Relaxed point defects in Cd4TeSe2S (I-42m)

Each is one defect in a periodic cell, named by the atoms that it adds and removes. Nearby atoms may have rearranged, and its site needn't be the most stable one. Unless it was free, the lattice is the bulk crystal's, which may come from another functional.

Sc in place of one Cd atom (Cd23S6ScSe12Te6, charge -1), loosely relaxed in r2SCAN+rVV10:
48
Lattice="3.0731 -9.2193 -6.1239 3.0731 9.2193 -6.1239 9.2193 -3.0731 6.1239" pbc="T T T"
Se 6.065 -3.119 -9.254
Cd 7.566 -1.416 -7.894
Cd 4.599 1.481 -7.946
Cd 4.649 -4.616 -7.527
S 6.22 0.184 -6.521
S 6.184 -6.157 -6.169
Te 9.118 -3.055 -6.206
Te 15.326 -3.09 -6.075
S 6.141 6.087 -6.123
Te 3.365 -2.773 -5.891
Te 9.151 2.86 -5.905
Cd 10.833 -1.388 -4.729
Cd 4.604 4.696 -4.662
Cd 4.741 -7.547 -4.609
Cd 7.623 -4.806 -4.564
Cd 13.616 -4.728 -4.597
Sc 7.248 1.09 -4.498
Cd 5.38 -0.957 -3.882
Se 6.227 -9.202 -3.159
Se 3.051 -6.093 -3.185
Se 12.121 -3.089 -3.161
Se 6.1 3.07 -3.152
Se 9.218 -0.046 -3.115
Se 12.28 3.027 -3.095
Se 9.291 -6.157 -3.007
Se 2.901 -0.031 -3.006
Se 6.152 -3.395 -2.926
Cd 10.663 -10.645 -1.559
Cd 7.771 -1.752 -1.643
Cd 4.45 1.577 -1.635
Cd 10.608 1.635 -1.595
Cd 7.733 4.516 -1.59
Cd 7.767 -7.755 -1.548
Cd 1.578 -1.708 -1.509
Cd 4.484 -4.735 -1.411
Cd 10.746 -4.575 -1.406
Te 12.216 -0.074 -0.064
Te 6.185 -0.016 -0.062
S 9.149 3.055 -0.058
S 9.273 -9.158 -0.028
S 9.202 -3.093 0.005
Cd 10.77 -7.606 1.377
Cd 7.778 -4.537 1.52
Cd 4.55 -1.673 1.475
Cd 10.573 -1.66 1.592
Cd 7.786 1.61 1.56
Se 6.158 -3.083 3.053
Se 9.243 0.048 3.118

Sc in place of one Cd atom (Cd63S16ScSe32Te16, charge +1), relaxed in r2SCAN+rVV10:
128
Lattice="0 -12.2924 -12.2479 -12.2924 0 -12.2479 12.2924 0 -12.2479" pbc="T T T"
Cd -1.444 -10.843 -32.196
S 0.038 -12.261 -30.586
Te 3.028 -9.264 -30.592
Te -3.075 -9.233 -30.615
Cd -4.744 -10.871 -29.073
Cd -1.463 -7.544 -29.096
Sc 1.387 -10.906 -29.039
Se 3.044 -12.265 -27.592
Se 0.023 -9.251 -27.594
Se -3.073 -6.151 -27.548
Cd -7.797 -10.648 -26.056
Cd -1.679 -10.675 -26.03
Cd 4.534 -10.625 -26.028
Cd -4.514 -7.797 -26.045
Cd 1.666 -7.769 -26.028
Cd -1.645 -4.49 -26.047
Te -6.145 -12.289 -24.502
Te 0.006 -12.279 -24.501
S -3.074 -9.217 -24.504
S 3.068 -9.229 -24.506
Te -0.009 -6.158 -24.508
Te 6.142 -6.156 -24.506
S -3.071 -3.076 -24.494
Cd -10.644 -10.647 -22.973
Cd -7.797 -7.797 -22.953
Cd -1.642 -1.646 -22.954
Cd -4.505 -10.643 -22.943
Cd 1.653 -10.64 -22.929
Cd 7.796 -10.648 -22.948
Cd -1.648 -7.8 -22.942
Cd 4.499 -7.798 -22.945
Cd -4.499 -4.501 -22.947
Cd 1.647 -4.501 -22.95
Se -9.22 -12.282 -21.443
Se -3.072 -12.289 -21.441
Se -12.282 -9.228 -21.442
Se -6.161 -9.216 -21.424
Se -0.001 -9.22 -21.438
Se 6.146 -9.227 -21.44
Se -9.217 -6.162 -21.426
Se 3.069 -6.15 -21.442
Se -3.072 -6.147 -21.444
Se -0.002 -3.069 -21.432
Se -3.065 -0.008 -21.431
Cd 1.458 -1.446 -19.952
Cd -7.555 -10.89 -19.934
Cd -1.42 -10.87 -19.923
Cd 4.713 -10.866 -19.923
Cd -10.894 -7.557 -19.938
Cd -4.71 -7.575 -19.926
Cd 1.428 -7.58 -19.923
Cd 7.564 -7.571 -19.932
Cd -7.576 -4.713 -19.925
Cd -1.421 -4.733 -19.93
Cd 4.726 -4.733 -19.933
Cd -4.73 -1.426 -19.927
Te -3.065 -9.218 -18.382
Te 3.072 -9.222 -18.375
S -6.155 -6.156 -18.386
S 0.001 -6.152 -18.38
S 6.147 -6.149 -18.374
Te -3.066 -3.073 -18.394
Te 3.065 -3.077 -18.367
Cd -4.693 -10.871 -16.828
Cd 1.426 -10.868 -16.825
Cd -7.56 -7.559 -16.811
Cd -1.42 -7.578 -16.825
Cd 4.717 -7.578 -16.827
Cd -10.871 -4.7 -16.825
Cd -4.726 -4.729 -16.829
Cd 1.426 -4.747 -16.823
Cd 7.571 -4.721 -16.824
Cd -1.451 -1.462 -16.811
Cd 4.748 -1.461 -16.847
Cd -7.577 -1.423 -16.825
Se -6.144 -9.23 -15.331
Se 0.001 -9.223 -15.317
Se 6.144 -9.221 -15.316
Se 3.076 -6.151 -15.314
Se -9.23 -6.149 -15.326
Se -3.073 -6.149 -15.323
Se -6.15 -3.079 -15.325
Se 0.007 -3.081 -15.321
Se 6.142 -3.072 -15.3
Se -3.078 -0.002 -15.326
Cd -1.642 -10.645 -13.803
Cd -4.495 -7.794 -13.804
Cd 1.647 -7.801 -13.809
Cd -7.793 -4.499 -13.802
Cd -1.653 -4.513 -13.797
Cd 4.495 -4.511 -13.797
Cd -4.511 -1.658 -13.799
Cd 1.618 -1.668 -13.776
Cd -10.643 -1.645 -13.804
Cd 7.807 -1.649 -13.8
S -3.074 -9.224 -12.255
S 3.077 -9.219 -12.26
Te 0.008 -6.152 -12.254
S -9.222 -3.076 -12.255
S -3.073 -3.075 -12.256
S 3.076 -3.071 -12.255
Te 6.14 -0.013 -12.261
Te 6.144 -6.147 -12.245
Cd -1.651 -7.792 -10.708
Cd -4.501 -4.503 -10.703
Cd 1.65 -4.504 -10.696
Cd -7.788 -1.654 -10.709
Cd -1.655 -1.655 -10.696
Cd 4.495 -1.65 -10.692
Se -3.072 -6.15 -9.19
Se -6.148 -3.074 -9.19
Se 0.004 -3.072 -9.193
Se 6.147 -3.076 -9.193
Se 3.072 -0.003 -9.19
Cd -1.429 -4.714 -7.683
Cd -4.714 -1.429 -7.682
Cd 1.425 -1.424 -7.673
S -0.001 -6.143 -6.122
Te -3.073 -3.074 -6.124
Te 3.073 -3.073 -6.129
S -6.141 0 -6.121
S 0.002 -0.001 -6.128
S 6.14 -0.003 -6.133
Cd -1.421 -1.423 -4.576
Se -0.002 -3.07 -3.063
Se -3.067 -0.004 -3.062
Se 3.072 -0.001 -3.069
Te 0 -0.003 -0.006

Sc in place of one Cd atom (Cd23S6ScSe12Te6, charge -1), relaxed in HSE06:
48
Lattice="3.0731 -9.2193 -6.1239 3.0731 9.2193 -6.1239 9.2193 -3.0731 6.1239" pbc="T T T"
Se 6.078 -3.111 -9.255
Cd 7.575 -1.42 -7.888
Cd 4.614 1.478 -7.921
Cd 4.656 -4.609 -7.537
S 6.24 0.181 -6.522
S 6.179 -6.152 -6.164
Te 9.134 -3.06 -6.203
Te 15.321 -3.091 -6.085
S 6.136 6.088 -6.122
Te 3.346 -2.793 -5.902
Te 9.139 2.869 -5.921
Cd 10.846 -1.402 -4.723
Cd 4.617 4.685 -4.655
Cd 4.733 -7.555 -4.614
Cd 7.62 -4.793 -4.562
Cd 13.628 -4.733 -4.597
Sc 7.242 1.09 -4.501
Cd 5.351 -0.953 -3.896
Se 6.224 -9.203 -3.162
Se 3.049 -6.103 -3.181
Se 12.155 -3.092 -3.152
Se 9.217 -0.039 -3.121
Se 12.282 3.033 -3.087
Se 6.114 3.065 -3.137
Se 9.281 -6.156 -3.007
Se 2.895 -0.021 -3.001
Se 6.152 -3.387 -2.924
Cd 10.664 -10.647 -1.563
Cd 7.76 -1.742 -1.645
Cd 4.453 1.579 -1.628
Cd 10.619 1.633 -1.59
Cd 7.741 4.515 -1.59
Cd 7.755 -7.755 -1.546
Cd 1.576 -1.701 -1.509
Cd 4.478 -4.732 -1.421
Cd 10.743 -4.57 -1.417
Te 12.222 -0.069 -0.06
Te 6.176 -0.016 -0.065
S 9.155 3.048 -0.054
S 9.268 -9.161 -0.033
S 9.194 -3.094 0
Cd 10.764 -7.619 1.394
Cd 7.77 -4.543 1.519
Cd 4.547 -1.669 1.474
Cd 10.573 -1.659 1.585
Cd 7.774 1.606 1.558
Se 6.153 -3.079 3.049
Se 9.24 0.054 3.116

V in place of one Cd atom (Cd23S6Se12Te6V, charge +1, atomic moments summing to 1.8 μB), relaxed in r2SCAN+rVV10:
48
Lattice="3.0731 -9.2193 -6.1239 3.0731 9.2193 -6.1239 9.2193 -3.0731 6.1239" pbc="T T T"
Se 6.18 -3.057 -9.169
Cd 4.733 -4.718 -7.683
Cd 7.621 -1.406 -7.662
Cd 4.75 1.461 -7.666
S 6.185 -6.15 -6.167
Te 9.221 -3.113 -6.132
Te 3.128 -3.037 -6.125
S 6.272 0.114 -5.986
Te 9.128 2.982 -6.031
Cd 4.739 -7.572 -4.631
Cd 7.575 -4.754 -4.565
Cd 13.719 -4.721 -4.568
Cd 10.884 -1.447 -4.61
V 7.566 1.416 -4.557
Cd 4.685 4.723 -4.62
Cd 4.752 -1.427 -4.524
Se 9.111 0.07 -3.182
Se 6.222 2.972 -3.19
Se 6.144 -9.194 -3.067
Se 3.108 -6.16 -3.081
Se 3.061 -0.002 -3.084
Se 9.203 -6.146 -3.009
Se 6.15 -3.118 -3.036
Se 12.305 -3.049 -3.037
Cd 1.638 -1.65 -1.559
Cd 7.755 -1.631 -1.554
Cd 4.512 1.607 -1.575
Cd 10.632 1.672 -1.585
Cd 7.812 4.479 -1.579
Cd 10.644 -10.644 -1.549
Cd 7.784 -7.81 -1.522
Cd 4.481 -4.521 -1.531
Cd 10.657 -4.492 -1.535
S 9.237 -9.206 0.017
S 3.07 -3.073 -0.003
S 9.183 -3.072 -0.024
Te 6.15 0.012 0.019
Te 12.246 -0.014 -0.027
S 9.21 3.064 0.002
Te 12.284 6.135 -0.009
Cd 10.693 -7.772 1.539
Cd 7.779 -4.494 1.545
Cd 4.485 -1.641 1.55
Cd 10.598 -1.654 1.55
Cd 7.781 1.665 1.583
Se 9.217 -6.147 3.033
Se 6.139 -3.07 3.053
Se 9.213 0.011 3.071

V in place of one Cd atom (Cd23S6Se12Te6V, charge -1, atomic moments summing to 3.1 μB), relaxed in r2SCAN+rVV10:
48
Lattice="3.0731 -9.2193 -6.1239 3.0731 9.2193 -6.1239 9.2193 -3.0731 6.1239" pbc="T T T"
Se 6.18 -3.109 -9.22
Cd 4.701 1.458 -7.76
Cd 4.726 -4.709 -7.678
Cd 7.577 -1.426 -7.724
S 6.18 -6.14 -6.158
S 6.127 0.025 -6.197
Te 9.219 -3.069 -6.145
Te 3.122 -3.026 -6.116
Te 3.08 3.059 -6.123
Te 9.07 2.934 -5.96
Cd 4.751 -7.561 -4.6
Cd 7.579 -4.713 -4.574
Cd 13.728 -4.712 -4.558
Cd 10.814 -1.353 -4.576
V 7.421 1.2 -4.564
Cd 4.796 4.655 -4.56
Cd 4.778 -1.381 -4.533
Se 6.16 -9.199 -3.069
Se 3.106 -6.125 -3.096
Se 12.246 -3.048 -3.106
Se 3.072 0.013 -3.055
Se 9.181 0.108 -3.066
Se 6.273 2.978 -3.117
Se 9.197 -6.141 -3.027
Se 6.16 -3.088 -3.035
Cd 1.656 -1.656 -1.552
Cd 7.806 -1.602 -1.567
Cd 4.554 1.661 -1.584
Cd 7.809 4.486 -1.557
Cd 10.633 -10.638 -1.549
Cd 7.734 -7.734 -1.486
Cd 4.559 -4.55 -1.501
Cd 10.653 -4.491 -1.549
Cd 10.673 1.678 -1.534
S 9.219 -9.193 -0.004
S 3.085 -3.087 -0.006
S 9.194 -3.077 -0.017
Te 0.007 0.004 -0.002
Te 6.147 0.003 0.026
S 9.223 3.078 0.027
Cd 10.67 -7.765 1.528
Cd 7.744 -4.54 1.493
Cd 10.626 -1.662 1.545
Cd 4.494 -1.659 1.56
Cd 7.786 1.664 1.586
Se 9.225 -6.127 3.038
Se 6.161 -3.08 3.056
Se 9.222 0.002 3.069

V in place of one Cd atom (Cd23S6Se12Te6V, atomic moments summing to 2.5 μB), loosely relaxed in r2SCAN+rVV10:
48
Lattice="3.0731 -9.2193 -6.1239 3.0731 9.2193 -6.1239 9.2193 -3.0731 6.1239" pbc="T T T"
Se 6.18 -3.095 -9.205
Cd 4.739 -4.722 -7.683
Cd 7.594 -1.44 -7.694
Cd 4.711 1.449 -7.71
S 6.188 -6.149 -6.156
Te 3.092 -3.067 -6.135
Te 9.226 -3.087 -6.124
S 6.14 -0.002 -6.138
Te 9.126 2.986 -5.991
Cd 4.746 -7.573 -4.613
Cd 7.573 -4.724 -4.565
Cd 13.725 -4.716 -4.561
Cd 10.828 -1.382 -4.568
V 7.459 1.295 -4.625
Cd 4.763 4.673 -4.575
Cd 4.72 -1.448 -4.545
Se 6.151 -9.2 -3.058
Se 3.11 -6.147 -3.077
Se 12.268 -3.051 -3.077
Se 3.082 0.012 -3.063
Se 9.154 0.125 -3.123
Se 6.279 3 -3.141
Se 9.196 -6.149 -3.02
Se 6.154 -3.09 -3.027
Cd 1.656 -1.649 -1.552
Cd 7.811 -1.587 -1.58
Cd 4.564 1.667 -1.596
Cd 10.645 1.674 -1.557
Cd 7.81 4.488 -1.557
Cd 10.639 -10.636 -1.547
Cd 7.749 -7.765 -1.488
Cd 4.529 -4.541 -1.501
Cd 10.648 -4.487 -1.546
S 9.222 -9.206 0.011
S 3.082 -3.077 0
S 9.198 -3.059 -0.023
Te 6.146 0.006 0.014
Te 12.282 -0.001 -0.014
S 9.219 3.075 0.026
Cd 7.773 -4.505 1.518
Cd 10.632 -1.653 1.543
Cd 10.666 -7.785 1.551
Cd 4.494 -1.646 1.558
Cd 7.778 1.659 1.577
Se 9.227 -6.129 3.046
Se 6.155 -3.068 3.061
Se 9.221 0.005 3.066
Te 9.218 -3.075 6.118

V in place of one Cd atom (Cd63S16Se32Te16V, charge +2, atomic moments summing to 1 μB), relaxed in r2SCAN+rVV10:
128
Lattice="0 -12.2924 -12.2479 -12.2924 0 -12.2479 12.2924 0 -12.2479" pbc="T T T"
Cd -1.417 -10.829 -32.186
Te -3.092 -9.253 -30.623
S 0.003 -6.155 -30.617
Te 2.933 -9.337 -30.499
S 0.178 -12.161 -30.441
Cd -4.769 -10.88 -29.071
Cd -1.477 -7.559 -29.13
V 1.408 -10.866 -29.044
Se 2.907 -12.185 -27.718
Se 0.138 -9.365 -27.702
Se -3.061 -6.17 -27.552
Cd -7.799 -10.655 -26.063
Cd 4.516 -10.616 -26.053
Cd -1.647 -4.488 -26.052
Cd -1.685 -10.719 -26.023
Cd -4.517 -7.806 -26.046
Cd 1.686 -7.775 -26.036
Te -6.151 -12.286 -24.501
Te 0.007 -12.278 -24.471
S -3.062 -9.227 -24.516
S 3.063 -9.241 -24.513
S 9.212 -9.232 -24.508
Te -6.143 -6.152 -24.488
Te -0.009 -6.169 -24.517
Te 6.137 -6.16 -24.51
S -3.069 -3.075 -24.494
S 3.069 -3.086 -24.507
Cd -10.638 -10.651 -22.998
Cd 7.793 -10.653 -22.951
Cd -7.801 -7.805 -22.953
Cd -1.636 -1.648 -22.952
Cd -4.509 -10.648 -22.939
Cd 1.659 -10.634 -22.905
Cd -1.649 -7.806 -22.936
Cd 4.498 -7.798 -22.946
Cd -4.495 -4.501 -22.943
Cd 1.645 -4.503 -22.949
Se -12.272 -9.237 -21.455
Se -9.215 -12.273 -21.45
Se -6.176 -9.222 -21.403
Se -0.004 -9.22 -21.43
Se 6.144 -9.236 -21.445
Se -9.218 -6.177 -21.412
Se 3.064 -6.15 -21.442
Se 9.218 -6.159 -21.441
Se -3.065 -6.144 -21.437
Se 0.01 -3.055 -21.417
Se 6.143 -3.078 -21.438
Se -3.047 -0.001 -21.421
Cd -7.553 -10.913 -19.923
Cd -1.42 -10.879 -19.92
Cd 4.713 -10.871 -19.922
Cd -10.906 -7.569 -19.937
Cd -4.705 -7.575 -19.923
Cd 1.428 -7.581 -19.918
Cd 7.556 -7.571 -19.943
Cd -7.572 -4.71 -19.927
Cd -1.418 -4.727 -19.918
Cd 4.729 -4.737 -19.94
Cd -4.718 -1.426 -19.917
Cd 1.488 -1.433 -19.942
Te -3.062 -9.22 -18.383
Te 3.07 -9.229 -18.378
S -6.16 -6.163 -18.382
S 0.001 -6.155 -18.377
S 6.147 -6.151 -18.376
Te 3.061 -3.092 -18.36
Te 9.222 -3.083 -18.367
Te -3.037 -3.046 -18.367
Cd 4.744 -1.461 -16.86
Cd -4.673 -10.878 -16.828
Cd 1.424 -10.873 -16.825
Cd -7.56 -7.57 -16.813
Cd -1.418 -7.581 -16.821
Cd 4.715 -7.583 -16.835
Cd 1.425 -4.767 -16.814
Cd -10.88 -4.688 -16.83
Cd -4.716 -4.723 -16.836
Cd 7.57 -4.724 -16.822
Cd -7.583 -1.43 -16.825
Cd -1.412 -1.432 -16.764
Se -9.236 -6.16 -15.35
Se -6.148 -9.242 -15.346
Se 0.003 -9.226 -15.319
Se 6.14 -9.22 -15.318
Se -3.079 -6.156 -15.327
Se 3.082 -6.16 -15.313
Se -6.152 -3.086 -15.33
Se 0.007 -3.101 -15.307
Se 6.129 -3.065 -15.298
Se -3.096 -0.005 -15.324
Cd -1.638 -10.642 -13.805
Cd -4.502 -7.798 -13.805
Cd 1.644 -7.804 -13.811
Cd -7.791 -4.508 -13.806
Cd -1.668 -4.532 -13.783
Cd 4.49 -4.52 -13.791
Cd -4.525 -1.671 -13.788
Cd 1.588 -1.666 -13.77
Cd -10.636 -1.649 -13.808
Cd 7.81 -1.649 -13.801
S 3.082 -9.219 -12.269
S -3.079 -3.081 -12.254
S 3.069 -3.062 -12.266
Te 6.12 -0.011 -12.277
Te 0.009 -6.159 -12.248
Cd -1.662 -7.798 -10.712
Cd -4.509 -4.512 -10.704
Cd 1.651 -4.511 -10.694
Cd -7.784 -1.666 -10.715
Cd -1.668 -1.666 -10.688
Cd 4.493 -1.653 -10.687
Se 0.004 -3.077 -9.197
Se 6.155 -3.07 -9.189
Se -3.075 0.001 -9.191
Se 3.072 -0.01 -9.186
Cd -1.435 -4.718 -7.69
Cd -4.708 -1.443 -7.683
Cd 1.417 -1.425 -7.674
Te 3.069 -3.076 -6.138
S -6.137 -0.002 -6.115
S 0 -0.005 -6.127
S 6.135 -0.013 -6.136
Cd -1.421 -1.426 -4.58
Se -0.004 -3.069 -3.062
Se -3.06 -0.009 -3.059
Se 3.071 -0.006 -3.073
Te 0 -0.011 -0.016

V in place of one Cd atom (Cd23S6Se12Te6V, charge +2, atomic moments summing to 1 μB), relaxed in HSE06:
48
Lattice="3.0731 -9.2193 -6.1239 3.0731 9.2193 -6.1239 9.2193 -3.0731 6.1239" pbc="T T T"
Se 6.177 -3.064 -9.179
Cd 4.727 -4.72 -7.691
Cd 7.657 -1.433 -7.703
Cd 4.736 1.488 -7.704
S 6.193 -6.15 -6.187
Te 9.209 -3.125 -6.135
Te 3.144 -3.03 -6.127
Te 9.078 2.933 -5.985
S 6.323 0.149 -5.931
Cd 4.741 -7.576 -4.666
Cd 4.645 4.742 -4.676
Cd 7.58 -4.779 -4.568
Cd 13.72 -4.72 -4.578
Cd 10.904 -1.487 -4.643
Cd 4.742 -1.441 -4.498
V 7.562 1.416 -4.546
Se 6.267 2.928 -3.253
Se 9.061 0.109 -3.242
Se 6.142 -9.181 -3.08
Se 3.124 -6.169 -3.093
Se 3.044 -0.005 -3.101
Se 9.19 -6.146 -2.989
Se 6.154 -3.141 -3.041
Se 12.301 -3.062 -3.032
Cd 10.646 -10.656 -1.551
Cd 4.449 -4.508 -1.553
Cd 1.619 -1.649 -1.57
Cd 4.477 1.558 -1.565
Cd 10.651 1.696 -1.568
Cd 7.837 4.498 -1.562
Cd 7.801 -7.85 -1.538
Cd 10.657 -4.5 -1.52
Cd 7.706 -1.656 -1.533
S 9.238 -9.212 0.022
S 3.069 -3.067 -0.012
S 9.165 -3.079 -0.028
Te 6.159 0.032 0.013
Te 12.233 -0.039 -0.037
S 9.199 3.053 0.003
Te 12.28 6.129 -0.014
Cd 10.713 -7.774 1.528
Cd 10.571 -1.652 1.55
Cd 4.487 -1.624 1.534
Cd 7.782 -4.485 1.572
Cd 7.774 1.667 1.606
Se 9.214 -6.165 3.015
Se 6.121 -3.066 3.04
Se 9.206 0.009 3.074

V in place of one Cd atom (Cd23S6Se12Te6V, charge +1, atomic moments summing to 1.8 μB), relaxed in HSE06:
48
Lattice="3.0731 -9.2193 -6.1239 3.0731 9.2193 -6.1239 9.2193 -3.0731 6.1239" pbc="T T T"
Se 6.176 -3.058 -9.172
Cd 4.733 -4.719 -7.684
Cd 7.627 -1.415 -7.669
Cd 4.743 1.47 -7.673
S 6.185 -6.155 -6.165
Te 9.224 -3.111 -6.13
Te 3.126 -3.039 -6.125
S 6.141 6.144 -6.129
S 6.265 0.106 -6.001
Te 9.12 2.975 -6.013
Cd 4.737 -7.575 -4.627
Cd 7.576 -4.752 -4.566
Cd 13.722 -4.718 -4.57
Cd 10.883 -1.451 -4.611
Cd 4.683 4.721 -4.622
Cd 4.744 -1.426 -4.522
V 7.551 1.398 -4.548
Se 9.118 0.076 -3.178
Se 6.23 2.977 -3.189
Se 6.149 -9.197 -3.067
Se 3.105 -6.154 -3.081
Se 3.06 0.003 -3.079
Se 9.205 -6.145 -3.014
Se 6.151 -3.112 -3.041
Se 12.306 -3.053 -3.038
Cd 1.636 -1.647 -1.56
Cd 7.754 -1.628 -1.556
Cd 4.517 1.608 -1.576
Cd 10.638 1.676 -1.579
Cd 7.815 4.485 -1.576
Cd 10.647 -10.646 -1.55
Cd 7.784 -7.808 -1.525
Cd 4.484 -4.52 -1.532
Cd 10.657 -4.492 -1.534
S 9.234 -9.209 0.014
S 9.182 -3.069 -0.021
Te 6.149 0.013 0.014
Te 12.25 -0.01 -0.024
S 9.209 3.065 0.004
Te 12.287 6.139 -0.008
Cd 10.689 -7.773 1.54
Cd 4.487 -1.64 1.547
Cd 7.777 -4.494 1.551
Cd 10.604 -1.651 1.551
Cd 7.778 1.66 1.58
Se 9.219 -6.147 3.033
Se 6.136 -3.068 3.052
Se 9.216 0.009 3.071

V in place of one Cd atom (Cd23S6Se12Te6V, atomic moments summing to 2.6 μB), relaxed in HSE06:
48
Lattice="3.0731 -9.2193 -6.1239 3.0731 9.2193 -6.1239 9.2193 -3.0731 6.1239" pbc="T T T"
Se 6.172 -3.096 -9.209
Cd 4.737 -4.722 -7.684
Cd 7.596 -1.448 -7.704
Cd 4.705 1.45 -7.719
S 6.124 -0.019 -6.162
S 6.181 -6.147 -6.147
Te 3.084 -3.072 -6.14
Te 9.226 -3.077 -6.124
Te 9.126 2.987 -5.989
Cd 4.741 -7.576 -4.606
Cd 7.576 -4.718 -4.566
Cd 13.73 -4.713 -4.566
Cd 4.709 -1.452 -4.556
Cd 10.826 -1.385 -4.565
V 7.45 1.291 -4.616
Cd 4.758 4.672 -4.577
Se 6.155 -9.205 -3.059
Se 3.105 -6.142 -3.075
Se 12.271 -3.059 -3.081
Se 3.086 0.014 -3.063
Se 9.169 0.112 -3.106
Se 6.261 3.017 -3.123
Se 9.201 -6.146 -3.03
Se 6.156 -3.078 -3.037
Cd 1.66 -1.645 -1.551
Cd 7.814 -1.592 -1.574
Cd 4.559 1.669 -1.587
Cd 10.654 1.675 -1.553
Cd 7.811 4.495 -1.555
Cd 10.643 -10.635 -1.544
Cd 7.751 -7.759 -1.493
Cd 4.536 -4.537 -1.507
Cd 10.648 -4.488 -1.547
S 9.218 -9.208 0.011
S 3.082 -3.08 0
S 9.202 -3.063 -0.013
Te 0.004 0.001 -0.006
Te 6.148 0.005 0.007
Te 12.29 -0.001 -0.01
S 9.22 3.075 0.024
Cd 7.77 -4.509 1.526
Cd 10.639 -1.649 1.545
Cd 10.663 -7.785 1.552
Cd 4.498 -1.645 1.556
Cd 7.777 1.653 1.571
Se 9.233 -6.129 3.051
Se 6.154 -3.064 3.063
Se 9.223 0.002 3.066

V in place of one Cd atom (Cd23S6Se12Te6V, charge +3), loosely relaxed in HSE06:
48
Lattice="3.0731 -9.2193 -6.1239 3.0731 9.2193 -6.1239 9.2193 -3.0731 6.1239" pbc="T T T"
Se 6.176 -3.069 -9.167
Cd 4.725 -4.735 -7.693
Cd 7.692 -1.46 -7.729
Cd 4.719 1.532 -7.73
S 6.196 -6.151 -6.189
Te 9.203 -3.127 -6.119
Te 3.167 -3.02 -6.135
S 6.381 0.214 -5.881
Te 9.037 2.897 -5.949
Cd 4.743 -7.57 -4.671
Cd 10.944 -1.521 -4.663
Cd 4.612 4.771 -4.698
Cd 7.581 -4.802 -4.563
Cd 13.729 -4.712 -4.566
V 7.596 1.437 -4.558
Cd 4.728 -1.45 -4.469
Se 9.017 0.169 -3.278
Se 6.326 2.86 -3.293
Se 6.141 -9.162 -3.07
Se 3.145 -6.157 -3.086
Se 3.032 -0.005 -3.105
Se 9.172 6.16 -3.088
Se 9.19 -6.142 -2.973
Se 6.167 -3.141 -3.044
Se 12.304 -3.063 -3.015
Cd 4.426 -4.462 -1.57
Cd 1.61 -1.644 -1.562
Cd 10.643 -10.659 -1.544
Cd 7.841 -7.882 -1.549
Cd 10.658 -4.501 -1.508
Cd 7.674 -1.671 -1.502
Cd 4.444 1.519 -1.539
Cd 10.676 1.727 -1.541
Cd 7.862 4.519 -1.53
S 9.252 -9.204 0.044
S 3.072 -3.058 0.002
S 9.159 -3.081 -0.026
Te 12.225 -0.045 -0.024
Te 6.176 0.055 0.022
S 9.206 3.059 0.016
Te 12.277 6.133 -0.007
Cd 10.743 -7.757 1.525
Cd 4.485 -1.594 1.53
Cd 7.811 -4.442 1.621
Cd 10.549 -1.648 1.559
Cd 7.786 1.684 1.628
Se 9.216 -6.168 3.008
Se 9.195 0.006 3.083

V in place of one Cd atom (Cd23S6Se12Te6V, charge -1, atomic moments summing to 3.1 μB), relaxed in HSE06:
48
Lattice="3.0731 -9.2193 -6.1239 3.0731 9.2193 -6.1239 9.2193 -3.0731 6.1239" pbc="T T T"
Se 6.177 -3.102 -9.22
Cd 4.69 1.462 -7.76
Cd 4.729 -4.709 -7.682
Cd 7.579 -1.43 -7.72
S 6.18 -6.139 -6.152
S 6.12 0.024 -6.194
Te 9.222 -3.064 -6.143
Te 3.113 -3.034 -6.127
Te 3.077 3.061 -6.123
S 6.157 6.131 -6.125
Te 9.081 2.942 -5.98
Cd 4.746 -7.564 -4.602
Cd 7.583 -4.709 -4.573
Cd 13.732 -4.711 -4.565
Cd 10.82 -1.363 -4.578
V 7.443 1.214 -4.56
Cd 4.783 4.655 -4.565
Cd 4.759 -1.395 -4.543
Se 6.156 -9.201 -3.069
Se 3.101 -6.128 -3.094
Se 12.253 -3.054 -3.107
Se 3.078 0.014 -3.057
Se 9.196 0.095 -3.059
Se 6.259 2.987 -3.115
Se 9.197 -6.139 -3.029
Se 6.161 -3.08 -3.037
Cd 10.654 -4.488 -1.55
Cd 1.66 -1.653 -1.551
Cd 7.808 -1.604 -1.561
Cd 4.551 1.66 -1.578
Cd 7.808 4.486 -1.559
Cd 10.638 -10.638 -1.547
Cd 7.739 -7.742 -1.497
Cd 4.549 -4.545 -1.509
Cd 10.678 1.683 -1.53
S 9.22 -9.195 -0.003
S 9.191 -3.083 -0.007
Te 0.009 0.005 -0.004
Te 6.15 0.005 0.018
S 9.219 3.076 0.027
Cd 10.67 -7.765 1.531
Cd 7.745 -4.539 1.514
Cd 10.628 -1.66 1.548
Cd 4.496 -1.653 1.558
Cd 7.781 1.659 1.584
Se 9.232 -6.131 3.046
Se 6.154 -3.074 3.06
Se 9.223 0.002 3.07
